Relaxed structures from a DFT study of Cl substituting for Ti at the (011) twin boundary in C54 TiSi2

They can include metastable forms and reference structures, such as a clean host or a free molecule. Learned potentials proposed many of the starting structures, and made any amorphous part.

A bicrystal and its third vector (ClSi128Ti63), relaxed in r2SCAN:
192
Lattice="9.5577 5.9227 0.0018 -9.5577 5.9227 -0.0013 0.0039 0.0011 23.9479" pbc="T T T"
Ti -4.143 4.669 -0.002
Ti 0.636 4.67 0
Ti 5.413 4.668 0
Ti -5.418 7.632 -0.002
Ti -0.641 7.631 0.001
Ti 4.139 7.63 0.001
Ti 0.637 10.59 -0.001
Si -3.003 2.644 1.152
Si 1.777 2.646 1.154
Si -6.557 5.606 1.152
Si -1.78 5.607 1.152
Si 2.998 5.606 1.155
Si 7.778 5.609 1.157
Si -3.002 8.57 1.154
Si 1.777 8.569 1.154
Si 0.604 0.647 1.992
Si -5.385 3.607 1.99
Si -0.607 3.606 1.989
Si 4.172 3.608 1.992
Si -4.175 6.569 1.99
Si 0.604 6.57 1.994
Si 5.38 6.569 1.993
Si -0.607 9.529 1.991
Ti -1.78 1.57 3.024
Ti -3.002 4.532 3.023
Ti 1.776 4.532 3.029
Ti 6.555 4.534 3.029
Ti -6.557 7.493 3.023
Ti -1.779 7.494 3.025
Ti 3 7.494 3.027
Ti 1.777 10.456 3.027
Si 0.59 2.499 3.973
Si -5.365 5.467 3.975
Si -0.593 5.469 3.977
Si 4.19 5.468 3.981
Si -4.191 8.429 3.977
Si 0.585 8.429 3.98
Si 5.367 8.427 3.979
Si -0.591 11.387 3.976
Si -1.788 3.51 5.011
Si 2.993 3.514 5.019
Si -7.771 6.475 5.013
Si -2.994 6.48 5.02
Si 1.786 6.482 5.021
Si 6.568 6.474 5.022
Si -1.788 9.441 5.022
Si 2.996 9.444 5.017
Ti -0.596 1.474 5.972
Ti -4.181 4.439 5.975
Ti 0.602 4.433 5.96
Ti 5.376 4.436 5.979
Ti -5.376 7.396 5.973
Ti -0.599 7.401 5.984
Ti 4.183 7.403 5.982
Ti 0.596 10.363 5.973
Si -2.987 2.403 6.932
Si 1.786 2.391 6.923
Si -6.571 5.361 6.925
Si -1.785 5.352 6.916
Si 2.994 5.358 6.918
Si 7.771 5.352 6.936
Si -2.992 8.321 6.928
Si 1.795 8.337 6.93
Si 0.59 0.442 7.969
Si -5.366 3.425 7.976
Si -0.58 3.397 7.958
Si 4.184 3.41 7.965
Si -4.198 6.373 7.984
Si 0.622 6.403 7.968
Si 5.382 6.363 7.972
Si -0.58 9.327 7.985
Ti -1.78 1.379 8.93
Ti -2.987 4.35 8.941
Ti 1.78 4.334 8.906
Ti 6.578 4.336 8.95
Ti -6.572 7.31 8.924
Ti -1.8 7.282 8.894
Ti 3.014 7.313 8.92
Ti 1.777 10.263 8.925
Si -0.567 5.173 9.757
Si 5.393 8.211 9.948
Si 0.603 2.303 9.975
Si -5.407 5.26 9.959
Si 4.184 5.275 9.96
Si 0.542 8.211 10.008
Si -4.196 8.275 9.956
Si -0.611 11.173 9.953
Si -1.783 3.248 10.825
Si 2.989 3.289 10.803
Si -7.778 6.224 10.804
Si -3.178 6.245 10.755
Si 1.825 6.217 10.77
Si 6.58 6.211 10.81
Si -1.675 9.118 10.818
Si 2.973 9.175 10.811
Ti -0.624 1.214 11.963
Ti -4.148 4.171 11.955
Ti 0.569 4.224 11.988
Ti 5.419 4.193 11.959
Ti -5.421 7.205 11.964
Ti 4.174 7.17 11.957
Ti 0.632 10.163 11.975
Cl -0.783 6.285 12.451
Si -1.851 3.176 13.117
Si 2.98 3.284 13.119
Si 2.05 6.08 13.094
Si -7.767 6.236 13.118
Si 6.585 6.213 13.118
Si -1.659 9.226 13.138
Si 2.958 9.167 13.114
Si -3.318 6.183 13.235
Si 0.598 2.284 13.96
Si -5.441 5.219 13.991
Si 4.23 5.256 13.993
Si 5.376 8.201 13.982
Si -4.167 8.303 13.952
Si -0.582 11.211 13.999
Si 0.593 8.31 14.058
Si -0.606 4.938 14.332
Ti -1.796 1.358 15.025
Ti -2.994 4.322 15.022
Ti 1.774 4.325 15.025
Ti 6.58 4.354 15.01
Ti -6.563 7.313 15.014
Ti -1.755 7.261 14.98
Ti 2.983 7.315 14.993
Ti 1.799 10.304 15.035
Si 0.609 6.431 15.913
Si 0.595 0.453 15.998
Si -5.374 3.419 15.968
Si 4.196 3.408 15.973
Si -4.185 6.371 15.969
Si 5.369 6.372 15.977
Si -0.584 9.355 15.98
Si -0.584 3.283 16.091
Si -2.998 2.389 17.029
Si 1.805 2.392 17.027
Si -6.561 5.365 17.039
Si -1.781 5.352 17.035
Si 2.995 5.357 17.017
Si 7.767 5.361 17.025
Si -2.972 8.312 17.003
Si 1.794 8.339 17.016
Ti -0.593 1.464 17.992
Ti -4.176 4.44 17.967
Ti 0.608 4.442 17.981
Ti 5.381 4.432 17.961
Ti -5.36 7.404 17.965
Ti -0.59 7.401 17.955
Ti 4.179 7.404 17.968
Ti 0.602 10.371 17.984
Si -1.785 3.511 18.934
Si 3 3.519 18.929
Si -7.761 6.479 18.941
Si -2.987 6.487 18.924
Si 1.79 6.491 18.917
Si 6.562 6.468 18.937
Si -1.782 9.438 18.926
Si 3.001 9.449 18.932
Si 0.6 2.506 19.976
Si -5.357 5.47 19.969
Si -0.583 5.471 19.966
Si 4.196 5.466 19.965
Si -4.182 8.431 19.969
Si 0.589 8.43 19.969
Si 5.369 8.43 19.97
Si -0.586 11.384 19.981
Ti -1.773 1.572 20.922
Ti -2.996 4.535 20.919
Ti 1.785 4.538 20.917
Ti 6.563 4.534 20.924
Ti -6.547 7.498 20.922
Ti -1.772 7.494 20.921
Ti 3.005 7.495 20.917
Ti 1.783 10.458 20.923
Si 0.614 0.648 21.958
Si -5.378 3.608 21.954
Si -0.6 3.61 21.956
Si 4.18 3.611 21.956
Si -4.165 6.572 21.959
Si 0.61 6.572 21.954
Si 5.387 6.571 21.954
Si -0.601 9.53 21.957
Si -2.997 2.647 22.792
Si 1.784 2.649 22.793
Si -6.549 5.609 22.792
Si -1.773 5.61 22.792
Si 3.005 5.608 22.794
Si 7.784 5.609 22.796
Si -2.993 8.571 22.794
Si 1.787 8.57 22.794
Ti -0.635 1.708 23.945

A bicrystal and its third vector (ClSi32Ti15), relaxed in r2SCAN:
48
Lattice="4.7789 0 0 0 5.9227 0 0.0001 0.0002 24.1368" pbc="T T T"
Ti 4.151 1.707 0.014
Ti 0.648 4.668 0.014
Si 1.79 2.649 1.168
Si 3.011 5.605 1.168
Si 0.618 0.648 2.004
Si 4.185 3.605 2.004
Ti 3.013 1.57 3.038
Ti 1.788 4.536 3.045
Si 0.6 2.505 3.989
Si 4.204 5.469 3.991
Si 1.8 0.558 5.033
Si 3.01 3.515 5.026
Ti 4.199 1.479 6
Ti 0.619 4.436 5.981
Si 1.817 2.415 6.948
Si 3.009 5.35 6.92
Si 0.644 0.485 7.995
Si 4.224 3.367 7.96
Ti 2.994 1.366 8.937
Ti 1.816 4.337 8.962
Si 4.189 5.085 9.721
Si 0.537 2.367 10.096
Si 1.559 0.279 10.752
Si 3.005 3.204 10.905
Cl 3.735 0.311 12.083
Ti 0.51 4.28 12.083
Si 3.007 3.204 13.259
Si 1.562 0.277 13.41
Si 0.538 2.366 14.07
Si 4.188 5.085 14.444
Ti 2.994 1.366 15.228
Ti 1.815 4.336 15.202
Si 0.644 0.485 16.169
Si 4.224 3.366 16.205
Si 1.818 2.415 17.218
Si 3.009 5.35 17.244
Ti 4.199 1.478 18.165
Ti 0.619 4.436 18.183
Si 1.8 0.558 19.132
Si 3.011 3.515 19.139
Si 0.6 2.504 20.176
Si 4.204 5.469 20.174
Ti 3.013 1.57 21.126
Ti 1.788 4.536 21.119
Si 0.619 0.648 22.16
Si 4.185 3.605 22.161
Si 1.79 2.649 22.997
Si 3.012 5.605 22.996
